Relaxed structures from a DFT study of AlCl3I adsorbed on Al-terminated Al3Ti(110)

They can include metastable forms and reference structures, such as a clean host or a free molecule. Learned potentials proposed many of the starting structures, and made any amorphous part.

A slab (Al67Cl3ITi18), relaxed in rev-vdW-DF2 with the first 48 atoms held:
89
Lattice="10.842 0 0 -2.7105 12.9145 0 0 0 27.5" pbc="T T F"
Al 1.355 2.152 6
Al 4.066 2.152 6
Al 6.776 2.152 6
Al 9.487 2.152 6
Al -1.355 6.457 6
Al 1.355 6.457 6
Al 4.066 6.457 6
Al 6.776 6.457 6
Al -1.355 10.762 6
Al 1.355 10.762 6
Al 4.066 10.762 6
Al 6.776 10.762 6
Al 0 0 7.355
Ti 2.711 0 7.355
Al 5.421 0 7.355
Ti 8.132 0 7.355
Ti 0 4.305 7.355
Al 2.71 4.305 7.355
Ti 5.421 4.305 7.355
Al 8.132 4.305 7.355
Al 0 8.61 7.355
Ti 2.711 8.61 7.355
Al 5.421 8.61 7.355
Ti 8.131 8.61 7.355
Al 1.355 2.152 8.71
Al 4.066 2.152 8.71
Al 6.776 2.152 8.71
Al 9.487 2.152 8.71
Al -1.355 6.457 8.71
Al 1.355 6.457 8.71
Al 4.066 6.457 8.71
Al 6.776 6.457 8.71
Al -1.355 10.762 8.71
Al 1.355 10.762 8.71
Al 4.066 10.762 8.71
Al 6.776 10.762 8.71
Ti 0 0 10.066
Al 2.711 0 10.066
Ti 5.421 0 10.066
Al 8.132 0 10.066
Al 0 4.305 10.066
Ti 2.71 4.305 10.066
Al 5.421 4.305 10.066
Ti 8.132 4.305 10.066
Ti 0 8.61 10.066
Al 2.711 8.61 10.066
Ti 5.421 8.61 10.066
Al 8.131 8.61 10.066
Al 6.774 2.15 11.413
Al 1.355 2.155 11.414
Al 4.064 2.15 11.415
Al 9.484 2.155 11.413
Al 1.355 6.459 11.414
Al 4.069 6.456 11.385
Al 6.78 6.456 11.408
Al 9.485 6.456 11.395
Al -1.36 10.764 11.383
Al 1.353 10.758 11.408
Al 4.069 10.759 11.402
Al 6.778 10.766 11.398
Ti 2.718 8.611 12.74
Ti -0.002 4.321 12.789
Ti 5.421 4.306 12.781
Ti 8.133 8.611 12.766
Ti -0.005 12.901 12.776
Ti 5.419 12.905 12.787
Al 5.426 8.619 12.935
Al 10.837 0.017 12.958
Al 2.705 4.329 13.009
Al 8.129 4.299 12.964
Al 0.011 8.614 12.973
Al 2.706 12.881 13.022
Al 4.082 6.482 14.024
Al 9.478 6.455 14.04
Al -1.377 10.773 14.016
Al 6.781 10.764 14.044
Al 4.059 2.144 14.068
Al 1.356 2.154 14.069
Al 6.773 2.15 14.067
Al 9.486 2.155 14.07
Al 6.779 6.463 14.063
Al 1.353 10.738 14.147
Al 4.074 10.704 14.094
Al 1.371 6.508 14.154
Cl 4.335 9.506 16.743
Cl 1.061 10.707 16.664
I 1.417 6.841 17.073
Al 2.382 9.206 17.621
Cl 2.329 9.446 19.708

A slab (Al67Cl3ITi18), relaxed in rev-vdW-DF2 with the first 48 atoms held:
89
Lattice="10.842 0 0 -2.7105 12.9145 0 0 0 27.5" pbc="T T F"
Al 1.355 2.152 6
Al 4.066 2.152 6
Al 6.776 2.152 6
Al 9.487 2.152 6
Al -1.355 6.457 6
Al 1.355 6.457 6
Al 4.066 6.457 6
Al 6.776 6.457 6
Al -1.355 10.762 6
Al 1.355 10.762 6
Al 4.066 10.762 6
Al 6.776 10.762 6
Al 0 0 7.355
Ti 2.711 0 7.355
Al 5.421 0 7.355
Ti 8.132 0 7.355
Ti 0 4.305 7.355
Al 2.71 4.305 7.355
Ti 5.421 4.305 7.355
Al 8.132 4.305 7.355
Al 0 8.61 7.355
Ti 2.711 8.61 7.355
Al 5.421 8.61 7.355
Ti 8.131 8.61 7.355
Al 1.355 2.152 8.71
Al 4.066 2.152 8.71
Al 6.776 2.152 8.71
Al 9.487 2.152 8.71
Al -1.355 6.457 8.71
Al 1.355 6.457 8.71
Al 4.066 6.457 8.71
Al 6.776 6.457 8.71
Al -1.355 10.762 8.71
Al 1.355 10.762 8.71
Al 4.066 10.762 8.71
Al 6.776 10.762 8.71
Ti 0 0 10.066
Al 2.711 0 10.066
Ti 5.421 0 10.066
Al 8.132 0 10.066
Al 0 4.305 10.066
Ti 2.71 4.305 10.066
Al 5.421 4.305 10.066
Ti 8.132 4.305 10.066
Ti 0 8.61 10.066
Al 2.711 8.61 10.066
Ti 5.421 8.61 10.066
Al 8.131 8.61 10.066
Al 6.773 2.149 11.41
Al 1.355 2.158 11.398
Al 4.066 2.157 11.399
Al 9.489 2.15 11.411
Al 1.352 6.461 11.405
Al 4.069 6.461 11.405
Al 6.779 6.457 11.38
Al 9.484 6.458 11.379
Al -1.356 10.765 11.412
Al 1.356 10.761 11.415
Al 4.065 10.759 11.415
Al 6.776 10.762 11.411
Ti 2.71 0.019 12.788
Ti -0.007 4.31 12.755
Ti 5.427 4.31 12.755
Ti 2.71 8.594 12.778
Ti 8.131 8.609 12.771
Ti 5.421 12.912 12.785
Al 8.131 4.282 12.944
Al -0.001 0.003 12.978
Al 2.71 4.331 12.986
Al 0.004 8.596 12.988
Al 5.416 8.595 12.986
Al 2.711 12.912 12.984
Al 6.793 6.44 14.007
Al 9.468 6.44 14.005
Al 1.344 2.177 14.072
Al 4.077 2.176 14.073
Al 6.775 2.162 14.066
Al 9.486 2.164 14.067
Al 1.339 6.455 14.141
Al 4.079 6.454 14.139
Al 4.059 10.749 14.07
Al -1.351 10.768 14.068
Al 1.356 10.757 14.07
Al 6.776 10.761 14.065
Cl 0.982 6.415 16.688
Cl 4.421 6.414 16.689
I 2.701 2.928 17.107
Al 2.701 5.437 17.661
Cl 2.703 5.791 19.731

A slab (Al67Cl3ITi18), relaxed in rev-vdW-DF2 with the first 48 atoms held:
89
Lattice="10.842 0 0 -2.7105 12.9145 0 0 0 27.5" pbc="T T F"
Al 1.355 2.152 6
Al 4.066 2.152 6
Al 6.776 2.152 6
Al 9.487 2.152 6
Al -1.355 6.457 6
Al 1.355 6.457 6
Al 4.066 6.457 6
Al 6.776 6.457 6
Al -1.355 10.762 6
Al 1.355 10.762 6
Al 4.066 10.762 6
Al 6.776 10.762 6
Al 0 0 7.355
Ti 2.711 0 7.355
Al 5.421 0 7.355
Ti 8.132 0 7.355
Ti 0 4.305 7.355
Al 2.71 4.305 7.355
Ti 5.421 4.305 7.355
Al 8.132 4.305 7.355
Al 0 8.61 7.355
Ti 2.711 8.61 7.355
Al 5.421 8.61 7.355
Ti 8.131 8.61 7.355
Al 1.355 2.152 8.71
Al 4.066 2.152 8.71
Al 6.776 2.152 8.71
Al 9.487 2.152 8.71
Al -1.355 6.457 8.71
Al 1.355 6.457 8.71
Al 4.066 6.457 8.71
Al 6.776 6.457 8.71
Al -1.355 10.762 8.71
Al 1.355 10.762 8.71
Al 4.066 10.762 8.71
Al 6.776 10.762 8.71
Ti 0 0 10.066
Al 2.711 0 10.066
Ti 5.421 0 10.066
Al 8.132 0 10.066
Al 0 4.305 10.066
Ti 2.71 4.305 10.066
Al 5.421 4.305 10.066
Ti 8.132 4.305 10.066
Ti 0 8.61 10.066
Al 2.711 8.61 10.066
Ti 5.421 8.61 10.066
Al 8.131 8.61 10.066
Al 4.069 2.149 11.39
Al 6.773 2.147 11.367
Al 1.357 2.154 11.394
Al 9.48 2.152 11.425
Al -1.353 6.448 11.412
Al 1.358 6.452 11.414
Al 4.068 6.458 11.406
Al 6.776 6.456 11.407
Al -1.353 10.761 11.367
Al 1.355 10.757 11.386
Al 4.066 10.767 11.41
Al 6.777 10.771 11.399
Ti 0.009 4.294 12.782
Ti 5.421 4.321 12.77
Ti 2.71 8.625 12.79
Ti 8.143 8.608 12.766
Ti -0.013 12.901 12.756
Ti 5.428 12.901 12.795
Al 2.693 12.909 12.893
Al 2.721 4.312 12.969
Al 8.134 4.281 12.993
Al 0.007 8.574 12.957
Al 5.42 8.64 13.011
Al 8.131 12.904 12.95
Al 6.807 2.096 14.005
Al 1.352 2.151 14.03
Al -1.312 10.745 13.993
Al 1.334 10.758 14.026
Al 3.993 2.1 14.067
Al -1.351 6.449 14.072
Al 1.359 6.453 14.075
Al 4.067 6.471 14.063
Al 6.789 6.474 14.061
Al 6.835 10.697 14.108
Al 4.016 10.789 14.13
Al 9.526 2.171 14.16
Al 5.613 12.789 15.47
I 5.408 2.677 16.348
Cl 7.095 11.202 16.422
Cl 3.869 11.798 16.528
Cl 9.222 1.652 16.602
